Relaxed structures from a DFT study of the CsCl-type RhAl(110) / 8 F atoms per nm² / CsCl-type RhAl(110) junction

They can include metastable forms and reference structures, such as a clean host or a free molecule. Learned potentials proposed many of the starting structures, and made any amorphous part.

The stack (Al52F5Rh52), relaxed in r2SCAN under constraints:
109
Lattice="7.2959 0 0 2.432 8.5983 0 0 0 35" pbc="T T F"
Rh 3.648 0 6.5
Al 6.08 0.86 6.5
Rh 1.216 1.72 6.5
Al 3.648 2.579 6.5
Rh 6.08 3.439 6.5
Al 1.216 4.299 6.5
Rh 3.648 5.159 6.5
Al 6.08 6.019 6.5
Rh 8.512 6.879 6.5
Al 3.648 7.738 6.5
Rh 0 0 8.606
Al 2.432 0.86 8.606
Rh 4.864 1.72 8.606
Al 7.296 2.579 8.606
Rh 2.432 3.439 8.606
Al 4.864 4.299 8.606
Rh 7.296 5.159 8.606
Al 2.432 6.019 8.606
Rh 4.864 6.879 8.606
Al 7.296 7.738 8.606
Al 6.084 0.866 10.738
Rh 1.219 1.723 10.707
Al 3.661 2.572 10.726
Rh 6.09 3.449 10.684
Al 1.218 4.294 10.71
Rh 3.636 5.139 10.673
Al 6.081 6.018 10.686
Rh 8.513 6.89 10.687
Al 3.633 7.749 10.717
Rh 6.079 8.596 10.709
Rh 7.283 5.17 12.74
Rh 4.866 6.854 12.743
Rh 4.842 1.744 12.806
Rh 2.436 3.458 12.787
Al 4.847 4.303 12.82
Al 2.447 5.999 12.799
Rh 2.477 8.585 12.814
Al 2.471 0.849 12.864
Al 7.246 2.568 12.865
Al 7.311 7.8 12.863
Rh 1.259 1.899 14.818
Rh 8.534 6.724 14.801
Rh 6.031 3.549 14.911
Al 8.497 4.318 14.916
Al 6.076 6.086 14.914
Al 3.654 7.705 14.89
Al 3.729 2.423 15.031
Rh 3.658 5.15 14.962
F 5.523 7.799 15.499
F 8.105 8.442 15.903
F 0.985 0.241 16.206
F 3.98 1.333 16.465
Al 7.253 2.724 16.944
Rh 7.182 5.202 17.026
Rh 2.337 3.521 17.081
Al 4.789 4.287 17.073
Al 2.296 6.02 17.08
Rh 4.67 6.744 17.292
Al 5.02 0.164 17.454
F 6.402 1.311 17.643
Al 3.509 2.491 19.149
Rh 8.374 6.877 19.148
Rh 5.933 3.525 19.222
Al 8.372 4.329 19.156
Rh 3.495 5.128 19.232
Al 5.981 6.005 19.204
Al 3.47 7.77 19.198
Rh 1.122 1.781 19.256
Rh 5.897 8.527 19.283
Al 7.141 2.556 21.241
Al 7.181 7.767 21.232
Rh 7.165 0.01 21.297
Al 2.294 0.867 21.282
Rh 4.727 1.737 21.289
Rh 2.289 3.465 21.317
Al 4.719 4.291 21.286
Rh 7.165 5.165 21.344
Al 2.277 6.041 21.258
Rh 4.711 6.839 21.346
Al 5.936 0.862 23.374
Rh 1.078 1.727 23.395
Al 3.52 2.569 23.368
Rh 5.943 3.436 23.402
Al 8.373 4.297 23.396
Rh 3.496 5.151 23.411
Al 5.935 6.017 23.4
Rh 8.366 6.884 23.399
Al 3.49 7.746 23.374
Rh 5.937 8.593 23.39
Al 2.288 0.857 25.488
Rh 4.72 1.717 25.488
Al 7.152 2.577 25.488
Rh 2.288 3.437 25.488
Al 4.72 4.297 25.488
Rh 7.152 5.157 25.488
Al 2.288 6.016 25.488
Rh 4.72 6.876 25.488
Al 7.152 7.736 25.488
Rh 9.584 8.596 25.488
Al 5.936 0.857 27.594
Rh 1.072 1.717 27.594
Al 3.504 2.577 27.594
Rh 5.936 3.437 27.594
Al 8.368 4.297 27.594
Rh 3.504 5.157 27.594
Al 5.936 6.016 27.594
Rh 8.368 6.876 27.594
Al 3.504 7.736 27.594
Rh 5.936 8.596 27.594

The stack (Al53F5Rh53), relaxed in r2SCAN under constraints:
111
Lattice="7.2959 0 0 2.432 8.5983 0 0 0 35" pbc="T T F"
Rh 3.648 0 6.5
Al 6.08 0.86 6.5
Rh 1.216 1.72 6.5
Al 3.648 2.579 6.5
Rh 6.08 3.439 6.5
Al 1.216 4.299 6.5
Rh 3.648 5.159 6.5
Al 6.08 6.019 6.5
Rh 8.512 6.879 6.5
Al 3.648 7.738 6.5
Rh 0 0 8.606
Al 2.432 0.86 8.606
Rh 4.864 1.72 8.606
Al 7.296 2.579 8.606
Rh 2.432 3.439 8.606
Al 4.864 4.299 8.606
Rh 7.296 5.159 8.606
Al 2.432 6.019 8.606
Rh 4.864 6.879 8.606
Al 7.296 7.738 8.606
Al 6.082 0.855 10.707
Rh 1.23 1.734 10.689
Al 3.664 2.577 10.72
Rh 6.09 3.444 10.691
Al 8.512 4.308 10.703
Rh 3.65 5.165 10.702
Al 6.077 6.019 10.71
Rh 8.495 6.866 10.699
Al 3.632 7.741 10.713
Rh 6.074 8.588 10.699
Rh 2.432 8.589 12.73
Al 2.442 0.853 12.793
Rh 4.865 1.732 12.788
Al 7.291 2.557 12.805
Rh 2.445 3.486 12.771
Al 4.862 4.303 12.82
Rh 7.288 5.16 12.789
Al 2.428 6.03 12.849
Rh 4.848 6.858 12.802
Al 7.307 7.763 12.854
Rh 1.337 1.844 14.746
Rh 6.119 3.511 14.816
Rh 5.989 8.486 14.812
Al 3.669 2.557 14.905
Rh 8.411 6.75 14.945
Al 1.238 4.294 14.986
Rh 3.65 5.144 14.956
Al 6.085 5.964 15.001
Al 3.751 7.649 15.047
F 9.618 8.548 15.429
F 6.09 1.974 16.316
F 4.046 0.786 16.706
F 1.156 1.098 17.066
Rh 2.552 3.484 17.085
Al 4.926 4.179 17.147
Al 7.444 2.52 17.245
Rh 7.33 5.065 17.167
Al 2.449 5.916 17.17
Rh 4.851 6.659 17.17
Al 7.128 7.773 17.174
F 6.207 0.061 17.633
Al 3.739 2.335 19.155
Al 6.11 0.687 19.336
Rh 6.15 3.265 19.318
Al 1.293 4.093 19.284
Rh 3.721 4.952 19.332
Al 6.134 5.85 19.296
Al 3.721 7.538 19.286
Rh 1.314 1.536 19.439
Rh 8.58 6.593 19.403
Rh 6.114 8.368 19.479
Rh 4.927 1.534 21.439
Al 7.37 2.378 21.42
Al 4.922 4.091 21.424
Al 2.488 5.794 21.439
Al 7.343 7.518 21.442
Rh 2.475 8.377 21.428
Al 2.475 0.656 21.463
Rh 2.513 3.25 21.45
Rh 7.341 4.94 21.484
Rh 4.891 6.632 21.49
Al 6.134 0.65 23.54
Rh 1.268 1.506 23.545
Al 3.704 2.371 23.549
Al 1.274 4.085 23.547
Rh 6.135 8.391 23.543
Rh 6.134 3.217 23.551
Rh 3.698 4.938 23.569
Al 6.131 5.8 23.559
Rh 8.565 6.673 23.551
Al 3.694 7.523 23.552
Al 2.484 0.645 25.649
Rh 4.916 1.504 25.649
Al 7.348 2.364 25.649
Rh 2.484 3.224 25.649
Al 4.916 4.084 25.649
Rh 7.348 4.944 25.649
Al 2.484 5.804 25.649
Rh 4.916 6.663 25.649
Al 7.348 7.523 25.649
Rh 2.484 8.383 25.649
Al 6.132 0.645 27.755
Rh 1.268 1.504 27.755
Al 3.7 2.364 27.755
Rh 6.132 3.224 27.755
Al 1.268 4.084 27.755
Rh 3.7 4.944 27.755
Al 6.132 5.804 27.755
Rh 8.564 6.663 27.755
Al 3.7 7.523 27.755
Rh 6.132 8.383 27.755

The stack (Al52F5Rh52), relaxed in r2SCAN under constraints:
109
Lattice="7.2959 0 0 2.432 8.5983 0 0 0 35" pbc="T T F"
Rh 3.648 0 6.5
Al 6.08 0.86 6.5
Rh 1.216 1.72 6.5
Al 3.648 2.579 6.5
Rh 6.08 3.439 6.5
Al 1.216 4.299 6.5
Rh 3.648 5.159 6.5
Al 6.08 6.019 6.5
Rh 8.512 6.879 6.5
Al 3.648 7.738 6.5
Rh 0 0 8.606
Al 2.432 0.86 8.606
Rh 4.864 1.72 8.606
Al 7.296 2.579 8.606
Rh 2.432 3.439 8.606
Al 4.864 4.299 8.606
Rh 7.296 5.159 8.606
Al 2.432 6.019 8.606
Rh 4.864 6.879 8.606
Al 7.296 7.738 8.606
Al 6.08 0.857 10.721
Rh 1.214 1.724 10.701
Al 3.659 2.572 10.718
Rh 6.086 3.439 10.688
Al 8.511 4.3 10.7
Rh 3.646 5.157 10.693
Al 6.077 6.017 10.704
Rh 8.507 6.883 10.694
Al 3.634 7.744 10.728
Rh 6.075 8.59 10.699
Al 2.432 0.865 12.799
Rh 4.846 1.732 12.789
Al 7.265 2.555 12.841
Rh 2.433 3.467 12.772
Al 4.869 4.293 12.82
Rh 7.308 5.161 12.762
Al 2.433 6.028 12.811
Rh 4.856 6.838 12.777
Al 7.315 7.762 12.846
Rh 2.436 8.595 12.81
Rh 1.295 1.78 14.783
Rh 5.944 8.443 14.791
Al 3.65 2.575 14.923
Rh 6.067 3.546 14.857
Al 8.489 4.295 14.947
Rh 3.644 5.152 14.895
Rh 8.501 6.818 14.895
Al 6.077 6.003 14.983
Al 3.591 7.724 14.972
F 4.444 1.401 16.151
Al 5.589 0.009 16.343
F 6.813 1.341 16.309
Rh 2.39 3.557 16.981
Al 2.414 6.072 17.034
Al 4.887 4.321 17.062
Rh 7.297 5.118 17.067
Rh 4.811 6.815 17.077
Al 7.496 2.456 17.554
F 5.472 0.151 18.04
F 3.095 1.65 18.069
F 0.721 0.896 18.315
Al 3.587 7.897 19.108
Rh 6.083 3.573 19.205
Al 1.241 4.329 19.206
Rh 3.628 5.16 19.185
Al 6.087 6.025 19.153
Rh 8.571 6.804 19.233
Al 3.788 2.667 19.284
Rh 5.986 8.432 19.324
Al 7.296 2.479 21.131
Al 2.401 0.834 21.253
Rh 4.854 1.689 21.298
Rh 2.422 3.416 21.301
Al 4.866 4.287 21.312
Rh 7.304 5.126 21.348
Al 2.427 6.001 21.283
Rh 4.846 6.826 21.321
Al 7.309 7.719 21.278
Rh 2.44 8.541 21.359
Al 6.078 0.833 23.388
Rh 1.216 1.705 23.385
Al 3.662 2.544 23.377
Rh 6.085 3.406 23.403
Al 1.213 4.267 23.403
Rh 3.646 5.139 23.416
Al 6.071 5.993 23.397
Rh 8.491 6.836 23.434
Al 3.635 7.715 23.391
Rh 6.073 8.57 23.404
Al 2.428 0.832 25.497
Rh 4.86 1.692 25.497
Al 7.292 2.552 25.497
Rh 2.428 3.412 25.497
Al 4.86 4.271 25.497
Rh 7.292 5.131 25.497
Al 2.428 5.991 25.497
Rh 4.86 6.851 25.497
Al 7.292 7.711 25.497
Rh 2.428 8.571 25.497
Al 6.076 0.832 27.603
Rh 1.212 1.692 27.603
Al 3.644 2.552 27.603
Rh 6.076 3.412 27.603
Al 1.212 4.271 27.603
Rh 3.644 5.131 27.603
Al 6.076 5.991 27.603
Rh 8.508 6.851 27.603
Al 3.644 7.711 27.603
Rh 6.076 8.571 27.603

The stack (Al52F5Rh52), relaxed in r2SCAN under constraints:
109
Lattice="7.2959 0 0 2.432 8.5983 0 0 0 35" pbc="T T F"
Rh 3.648 0 6.5
Al 6.08 0.86 6.5
Rh 1.216 1.72 6.5
Al 3.648 2.579 6.5
Rh 6.08 3.439 6.5
Al 1.216 4.299 6.5
Rh 3.648 5.159 6.5
Al 6.08 6.019 6.5
Rh 8.512 6.879 6.5
Al 3.648 7.738 6.5
Rh 0 0 8.606
Al 2.432 0.86 8.606
Rh 4.864 1.72 8.606
Al 7.296 2.579 8.606
Rh 2.432 3.439 8.606
Al 4.864 4.299 8.606
Rh 7.296 5.159 8.606
Al 2.432 6.019 8.606
Rh 4.864 6.879 8.606
Al 7.296 7.738 8.606
Rh 3.638 0.001 10.713
Al 6.102 0.851 10.715
Rh 1.221 1.714 10.717
Al 3.657 2.581 10.715
Rh 6.092 3.455 10.665
Al 1.213 4.289 10.715
Rh 3.649 5.166 10.663
Al 6.06 6.025 10.72
Rh 8.496 6.864 10.663
Al 3.639 7.738 10.731
Rh 4.914 1.746 12.723
Rh 7.256 5.152 12.741
Rh 2.408 3.453 12.753
Al 4.829 4.285 12.835
Al 2.431 5.993 12.791
Rh 4.855 6.886 12.825
Al 7.295 7.781 12.818
Rh 2.468 8.546 12.785
Al 2.447 0.875 12.932
Al 7.312 2.519 12.929
F 2.752 0.969 14.745
Rh 8.442 6.699 14.77
Rh 6.066 3.523 14.895
Al 1.233 4.21 14.913
Rh 3.598 5.182 14.924
Al 6.002 6.04 14.921
Al 4.355 1.74 15.142
Al 3.432 7.793 15.165
F 4.936 0.127 15.718
F 0.663 0.828 15.881
F 3.667 1.956 16.734
Al 7.422 2.337 16.754
Al 4.795 4.293 17.032
Rh 7.222 5.085 17.045
Rh 2.367 6.356 17.04
Rh 4.901 6.757 17.065
Al 7.272 7.593 17.125
Rh 2.269 3.641 17.154
F 6.134 1.215 17.389
Al 3.535 7.825 18.95
Al 5.993 0.898 19.169
Al 3.55 2.59 19.161
Rh 5.961 3.509 19.248
Al 8.413 4.341 19.189
Al 5.997 6.029 19.193
Rh 6.013 8.587 19.232
Rh 1.147 1.799 19.257
Rh 3.567 5.194 19.262
Rh 8.405 6.89 19.28
Rh 7.217 0.037 21.289
Al 2.346 0.894 21.264
Rh 4.779 1.76 21.3
Al 7.225 2.622 21.273
Al 4.788 4.345 21.299
Al 2.36 6.058 21.305
Rh 4.761 6.913 21.337
Al 7.187 7.785 21.293
Rh 2.367 3.497 21.367
Rh 7.22 5.207 21.363
Rh 3.568 0.051 23.407
Al 6.003 0.902 23.394
Rh 1.132 1.757 23.406
Al 3.571 2.62 23.413
Rh 5.997 3.476 23.41
Al 8.432 4.342 23.423
Rh 3.568 5.206 23.437
Al 5.991 6.069 23.412
Rh 8.435 6.934 23.417
Al 3.564 7.786 23.405
Rh 7.216 0.046 25.51
Al 2.352 0.906 25.51
Rh 4.784 1.766 25.51
Al 7.216 2.626 25.51
Rh 2.352 3.486 25.51
Al 4.784 4.346 25.51
Rh 7.216 5.205 25.51
Al 2.352 6.065 25.51
Rh 4.784 6.925 25.51
Al 7.216 7.785 25.51
Rh 3.568 0.046 27.616
Al 6 0.906 27.616
Rh 1.136 1.766 27.616
Al 3.568 2.626 27.616
Rh 6 3.486 27.616
Al 8.432 4.346 27.616
Rh 3.568 5.205 27.616
Al 6 6.065 27.616
Rh 8.432 6.925 27.616
Al 3.568 7.785 27.616

The stack (Al51F5Rh51), relaxed in r2SCAN under constraints:
107
Lattice="7.2959 0 0 2.432 8.5983 0 0 0 35" pbc="T T F"
Rh 3.648 0 6.5
Al 6.08 0.86 6.5
Rh 1.216 1.72 6.5
Al 3.648 2.579 6.5
Rh 6.08 3.439 6.5
Al 1.216 4.299 6.5
Rh 3.648 5.159 6.5
Al 6.08 6.019 6.5
Rh 8.512 6.879 6.5
Al 3.648 7.738 6.5
Rh 0 0 8.606
Al 2.432 0.86 8.606
Rh 4.864 1.72 8.606
Al 7.296 2.579 8.606
Rh 2.432 3.439 8.606
Al 4.864 4.299 8.606
Rh 7.296 5.159 8.606
Al 2.432 6.019 8.606
Rh 4.864 6.879 8.606
Al 7.296 7.738 8.606
Rh 8.511 6.879 10.648
Al 6.074 0.872 10.719
Rh 1.215 1.737 10.723
Al 3.645 2.579 10.745
Rh 6.08 3.424 10.702
Al 1.222 4.281 10.719
Rh 3.652 5.158 10.666
Al 6.085 6.009 10.707
Al 3.643 7.752 10.704
Rh 6.074 8.592 10.672
Rh 7.288 5.128 12.733
Rh 4.869 6.874 12.715
Rh 0.01 0.002 12.755
Rh 4.842 1.726 12.782
Rh 2.436 3.465 12.849
Al 4.897 4.257 12.85
Al 2.414 6.03 12.756
Al 7.334 7.753 12.81
Al 2.393 0.883 12.859
Al 7.257 2.536 13.188
Rh 3.706 5.355 14.767
Al 6.1 5.928 14.836
Rh 8.473 6.727 14.842
Rh 6.103 8.476 14.777
Al 3.705 2.408 14.914
Al 3.455 7.906 14.915
F 7.374 2.845 14.999
Al 1.343 4.132 15.34
F 2.312 2.707 16.03
F 4.8 2.936 16.223
F 1.216 0.27 16.339
Al 7.554 8.071 16.857
Al 4.917 4.555 17.035
Rh 7.259 5.531 17.027
Rh 2.525 5.838 16.979
Rh 5.008 7.088 16.957
F 6.156 0.943 17.062
Al 6.227 1.145 18.88
Al 1.36 4.478 18.873
Al 3.766 7.962 19.017
Rh 3.796 0.207 19.119
Al 3.789 2.76 19.116
Al 6.192 6.277 19.122
Rh 1.367 1.938 19.203
Rh 6.191 3.694 19.171
Rh 3.802 5.374 19.204
Rh 8.659 7.102 19.16
Rh 0.118 0.212 21.21
Al 2.563 1.068 21.179
Rh 5.011 1.925 21.214
Al 7.447 2.798 21.171
Rh 2.575 3.679 21.226
Al 5.025 4.504 21.222
Al 2.558 6.244 21.207
Al 7.417 7.962 21.17
Rh 7.446 5.38 21.256
Rh 4.99 7.084 21.261
Rh 3.785 0.219 23.311
Al 6.219 1.073 23.304
Rh 1.353 1.937 23.305
Al 3.785 2.792 23.295
Rh 6.217 3.643 23.319
Al 1.354 4.514 23.313
Rh 3.781 5.371 23.33
Al 6.222 6.232 23.314
Rh 8.65 7.104 23.323
Al 3.775 7.964 23.306
Rh 0.136 0.215 25.41
Al 2.568 1.075 25.41
Rh 5 1.935 25.41
Al 7.432 2.795 25.41
Rh 2.568 3.654 25.41
Al 5 4.514 25.41
Rh 7.432 5.374 25.41
Al 2.568 6.234 25.41
Rh 5 7.094 25.41
Al 7.432 7.954 25.41
Rh 3.784 0.215 27.516
Al 6.216 1.075 27.516
Rh 1.352 1.935 27.516
Al 3.784 2.795 27.516
Rh 6.216 3.654 27.516
Al 1.352 4.514 27.516
Rh 3.784 5.374 27.516
Al 6.216 6.234 27.516
Rh 8.648 7.094 27.516
Al 3.784 7.954 27.516

One of the parted halves (Al23F5Rh22), relaxed in r2SCAN with the first 20 atoms held:
50
Lattice="7.2959 0 0 2.432 8.5983 0 0 0 35" pbc="T T F"
Rh 3.648 0 6.5
Al 6.08 0.86 6.5
Rh 1.216 1.72 6.5
Al 3.648 2.579 6.5
Rh 6.08 3.439 6.5
Al 1.216 4.299 6.5
Rh 3.648 5.159 6.5
Al 6.08 6.019 6.5
Rh 8.512 6.879 6.5
Al 3.648 7.738 6.5
Rh 0 0 8.606
Al 2.432 0.86 8.606
Rh 4.864 1.72 8.606
Al 7.296 2.579 8.606
Rh 2.432 3.439 8.606
Al 4.864 4.299 8.606
Rh 7.296 5.159 8.606
Al 2.432 6.019 8.606
Rh 4.864 6.879 8.606
Al 7.296 7.738 8.606
Al 6.073 0.856 10.709
Rh 1.226 1.717 10.684
Al 3.652 2.572 10.719
Rh 6.101 3.47 10.688
Al 1.232 4.292 10.705
Rh 3.657 5.162 10.664
Al 6.073 6.03 10.714
Rh 8.499 6.864 10.665
Al 3.637 7.746 10.731
Rh 6.051 8.577 10.706
Rh 0.024 0.026 12.735
Rh 4.862 1.713 12.695
Al 7.293 2.54 12.829
Rh 2.379 3.436 12.755
Al 4.88 4.236 12.843
Rh 7.289 5.146 12.78
Al 2.448 6.036 12.786
Rh 4.868 6.891 12.821
Al 7.264 7.788 12.86
Al 2.436 0.934 13.118
Rh 3.676 5.143 14.692
Rh 8.522 6.874 14.698
Al 8.436 4.374 14.888
Al 6.133 5.911 14.889
F 2.308 0.748 15.014
Al 4.012 7.726 15.045
F 6.93 4.619 15.95
F 2.27 3.917 16.086
F 5.351 7.008 16.129
F 2.673 7.899 16.1

One of the parted halves (Al29Rh30), relaxed in r2SCAN with the first 20 atoms held:
59
Lattice="7.2959 0 0 2.432 8.5983 0 0 0 35" pbc="T T F"
Rh 7.216 0.046 25.51
Al 2.352 0.906 25.51
Rh 4.784 1.766 25.51
Al 7.216 2.626 25.51
Rh 2.352 3.486 25.51
Al 4.784 4.346 25.51
Rh 7.216 5.205 25.51
Al 2.352 6.065 25.51
Rh 4.784 6.925 25.51
Al 7.216 7.785 25.51
Rh 3.568 0.046 27.616
Al 6 0.906 27.616
Rh 1.136 1.766 27.616
Al 3.568 2.626 27.616
Rh 6 3.486 27.616
Al 8.432 4.346 27.616
Rh 3.568 5.205 27.616
Al 6 6.065 27.616
Rh 8.432 6.925 27.616
Al 3.568 7.785 27.616
Al 2.358 0.943 17.093
Al 7.212 2.582 17.094
Al 4.78 4.363 17.1
Al 7.222 7.761 17.1
Rh 7.238 0.09 17.21
Rh 4.785 1.763 17.182
Rh 2.332 3.435 17.209
Rh 7.172 5.138 17.202
Rh 4.829 6.986 17.203
Al 5.999 0.892 19.18
Al 3.571 2.635 19.18
Al 8.454 4.369 19.165
Rh 3.574 5.207 19.219
Al 6.001 6.062 19.173
Rh 8.427 6.917 19.219
Al 3.548 7.756 19.165
Rh 3.561 0.061 19.259
Rh 1.138 1.763 19.274
Rh 6.009 3.466 19.258
Rh 7.221 0.044 21.324
Al 2.354 0.904 21.312
Rh 4.783 1.763 21.32
Al 7.215 2.624 21.312
Rh 2.347 3.483 21.324
Al 4.768 4.357 21.276
Rh 7.213 5.198 21.324
Al 2.352 6.063 21.277
Rh 4.789 6.929 21.324
Al 7.233 7.769 21.276
Rh 3.575 0.045 23.412
Al 6 0.904 23.414
Rh 1.136 1.765 23.421
Al 3.567 2.626 23.414
Rh 5.993 3.486 23.412
Al 8.431 4.346 23.416
Rh 3.565 5.205 23.41
Al 6 6.065 23.413
Rh 8.434 6.924 23.41
Al 3.569 7.783 23.416

One of the parted halves (Al23F4Rh22), relaxed in r2SCAN with the first 20 atoms held:
49
Lattice="7.2959 0 0 2.432 8.5983 0 0 0 35" pbc="T T F"
Rh 3.648 0 6.5
Al 6.08 0.86 6.5
Rh 1.216 1.72 6.5
Al 3.648 2.579 6.5
Rh 6.08 3.439 6.5
Al 1.216 4.299 6.5
Rh 3.648 5.159 6.5
Al 6.08 6.019 6.5
Rh 8.512 6.879 6.5
Al 3.648 7.738 6.5
Rh 0 0 8.606
Al 2.432 0.86 8.606
Rh 4.864 1.72 8.606
Al 7.296 2.579 8.606
Rh 2.432 3.439 8.606
Al 4.864 4.299 8.606
Rh 7.296 5.159 8.606
Al 2.432 6.019 8.606
Rh 4.864 6.879 8.606
Al 7.296 7.738 8.606
Al 6.076 0.874 10.716
Rh 1.208 1.72 10.674
Al 3.656 2.586 10.712
Rh 6.1 3.457 10.695
Al 1.229 4.285 10.722
Rh 3.664 5.182 10.673
Al 6.085 6.012 10.725
Rh 8.503 6.872 10.664
Al 3.642 7.747 10.717
Rh 6.067 8.575 10.683
Rh 4.871 1.728 12.7
Rh 2.406 3.434 12.739
Rh 0.047 0.03 12.755
Al 2.44 0.921 12.821
Rh 7.284 5.101 12.803
Al 2.422 6.014 12.783
Rh 4.902 6.934 12.802
Al 7.295 7.806 12.844
Al 4.859 4.251 12.872
Al 7.294 2.497 13.161
Rh 3.687 5.323 14.747
Rh 8.488 6.896 14.676
Al 6.045 5.923 14.831
Al 3.573 7.796 14.862
F 7.509 2.678 15.037
Al 8.277 4.28 15.053
F 1.826 0.083 16.093
F 6.908 4.961 16.131
F 2.289 4.213 16.152

One of the parted halves (Al29FRh30), relaxed in r2SCAN with the first 20 atoms held:
60
Lattice="7.2959 0 0 2.432 8.5983 0 0 0 35" pbc="T T F"
Rh 7.216 0.046 25.51
Al 2.352 0.906 25.51
Rh 4.784 1.766 25.51
Al 7.216 2.626 25.51
Rh 2.352 3.486 25.51
Al 4.784 4.346 25.51
Rh 7.216 5.205 25.51
Al 2.352 6.065 25.51
Rh 4.784 6.925 25.51
Al 7.216 7.785 25.51
Rh 3.568 0.046 27.616
Al 6 0.906 27.616
Rh 1.136 1.766 27.616
Al 3.568 2.626 27.616
Rh 6 3.486 27.616
Al 8.432 4.346 27.616
Rh 3.568 5.205 27.616
Al 6 6.065 27.616
Rh 8.432 6.925 27.616
Al 3.568 7.785 27.616
F 4.277 5.357 15.71
Al 4.765 4.334 17.027
Al 2.354 0.936 17.097
Al 7.18 2.59 17.083
Al 7.264 7.791 17.119
Rh 7.236 0.105 17.203
Rh 4.777 1.782 17.193
Rh 2.271 3.395 17.216
Rh 7.204 5.156 17.24
Rh 4.9 7.053 17.19
Al 6.001 0.9 19.186
Al 3.565 2.64 19.184
Rh 6.001 3.478 19.246
Al 8.46 4.375 19.185
Rh 3.594 5.202 19.206
Al 6.002 6.068 19.179
Rh 8.442 6.926 19.228
Al 3.555 7.758 19.15
Rh 3.557 0.057 19.258
Rh 1.131 1.767 19.278
Rh 7.224 0.048 21.324
Al 2.352 0.906 21.31
Rh 4.781 1.766 21.313
Al 7.208 2.63 21.305
Rh 2.345 3.485 21.331
Al 4.768 4.357 21.276
Rh 7.212 5.201 21.324
Al 2.359 6.064 21.277
Rh 4.788 6.93 21.327
Al 7.234 7.774 21.278
Rh 3.575 0.047 23.411
Al 6 0.906 23.412
Rh 1.135 1.765 23.421
Al 3.568 2.625 23.416
Rh 5.993 3.485 23.41
Al 8.43 4.347 23.417
Rh 3.566 5.205 23.41
Al 5.999 6.065 23.414
Rh 8.434 6.926 23.409
Al 3.569 7.784 23.417

One of the parted halves (Al23F3Rh22), relaxed in r2SCAN with the first 20 atoms held:
48
Lattice="7.2959 0 0 2.432 8.5983 0 0 0 35" pbc="T T F"
Rh 3.648 0 6.5
Al 6.08 0.86 6.5
Rh 1.216 1.72 6.5
Al 3.648 2.579 6.5
Rh 6.08 3.439 6.5
Al 1.216 4.299 6.5
Rh 3.648 5.159 6.5
Al 6.08 6.019 6.5
Rh 8.512 6.879 6.5
Al 3.648 7.738 6.5
Rh 0 0 8.606
Al 2.432 0.86 8.606
Rh 4.864 1.72 8.606
Al 7.296 2.579 8.606
Rh 2.432 3.439 8.606
Al 4.864 4.299 8.606
Rh 7.296 5.159 8.606
Al 2.432 6.019 8.606
Rh 4.864 6.879 8.606
Al 7.296 7.738 8.606
Al 6.075 0.871 10.726
Rh 1.207 1.718 10.673
Al 3.663 2.575 10.705
Rh 6.097 3.452 10.693
Al 1.219 4.287 10.711
Rh 3.66 5.18 10.668
Al 6.082 6.014 10.717
Rh 8.505 6.872 10.673
Al 3.638 7.753 10.715
Rh 6.069 8.577 10.689
Rh 4.868 1.727 12.712
Rh 2.391 3.442 12.728
Rh 0.038 0.011 12.775
Al 2.431 0.935 12.848
Rh 7.263 5.096 12.766
Al 2.436 6.008 12.798
Rh 4.902 6.943 12.791
Al 4.844 4.249 12.853
Al 7.323 7.797 12.867
Al 7.285 2.479 13.224
Rh 3.771 5.31 14.777
Al 6.077 6.015 14.811
Rh 8.408 6.725 14.751
Al 1.316 4.223 14.903
Al 3.54 7.758 14.861
F 7.475 2.859 15.096
F 1.643 0.088 16.131
F 2.388 4.148 16.237

One of the parted halves (Al29F2Rh30), relaxed in r2SCAN with the first 20 atoms held:
61
Lattice="7.2959 0 0 2.432 8.5983 0 0 0 35" pbc="T T F"
Rh 7.216 0.046 25.51
Al 2.352 0.906 25.51
Rh 4.784 1.766 25.51
Al 7.216 2.626 25.51
Rh 2.352 3.486 25.51
Al 4.784 4.346 25.51
Rh 7.216 5.205 25.51
Al 2.352 6.065 25.51
Rh 4.784 6.925 25.51
Al 7.216 7.785 25.51
Rh 3.568 0.046 27.616
Al 6 0.906 27.616
Rh 1.136 1.766 27.616
Al 3.568 2.626 27.616
Rh 6 3.486 27.616
Al 8.432 4.346 27.616
Rh 3.568 5.205 27.616
Al 6 6.065 27.616
Rh 8.432 6.925 27.616
Al 3.568 7.785 27.616
F 4.215 5.333 15.73
F 7.776 6.796 15.727
Al 4.745 4.328 17.036
Al 7.252 7.802 17.036
Al 2.384 0.931 17.086
Al 7.181 2.601 17.086
Rh 7.292 0.144 17.209
Rh 4.782 1.766 17.199
Rh 2.273 3.389 17.208
Rh 7.145 5.088 17.231
Rh 4.851 7.042 17.232
Al 6.003 0.897 19.185
Al 3.564 2.636 19.185
Al 8.454 4.376 19.174
Rh 3.581 5.194 19.219
Al 5.999 6.065 19.18
Rh 8.417 6.936 19.218
Al 3.544 7.755 19.175
Rh 3.561 0.052 19.252
Rh 1.135 1.767 19.277
Rh 6.005 3.48 19.252
Rh 7.226 0.049 21.33
Al 2.357 0.904 21.305
Rh 4.783 1.766 21.311
Al 7.21 2.629 21.305
Rh 2.341 3.483 21.33
Al 4.766 4.353 21.279
Rh 7.21 5.203 21.327
Al 2.351 6.065 21.274
Rh 4.788 6.927 21.327
Al 7.233 7.778 21.279
Rh 3.574 0.048 23.41
Al 6 0.907 23.415
Rh 1.135 1.766 23.423
Al 3.567 2.625 23.415
Rh 5.993 3.484 23.41
Al 8.429 4.347 23.417
Rh 3.565 5.205 23.408
Al 5.999 6.065 23.415
Rh 8.434 6.926 23.408
Al 3.57 7.784 23.417
